Relaxed crystal structures

TiFeNiPt (P4/mmm), relaxed in LDA:
{"group": "P4/mmm", "cell": {"a": 3.669, "c": 7.238}, "sites": [["Ti", "2g", 0, 0, 0.2395], ["Pt", "2h", 0.5, 0.5, 0.2535], ["Fe", "2f", 0, 0.5, 0], ["Ni", "2e", 0, 0.5, 0.5]]}
